Relaxed surfaces of SiY3Se2 (I4/mmm)

Miller indices refer to the conventional cell with roughly a = 4.0 Å, c = 17.3 Å. A slab's termination, or an adsorbate's site, needn't be the most stable one. Unless it was free, the lattice is the bulk crystal's, which may come from another functional.

A (001) slab (4 Se, 2 Si and 6 Y atoms), relaxed in PBEsol:
12
Lattice="4.0356 0 0 0 4.0356 0 0 0 29.8341" pbc="T T F"
Se 0 0 7.529
Y 2.018 2.018 7.925
Y 0 0 10.588
Si 2.018 2.018 10.617
Y 2.018 2.018 13.384
Se 0 0 13.534
Se 2.018 2.018 16.3
Y 0 0 16.45
Si 0 0 19.217
Y 2.018 2.018 19.246
Y 0 0 21.909
Se 2.018 2.018 22.305
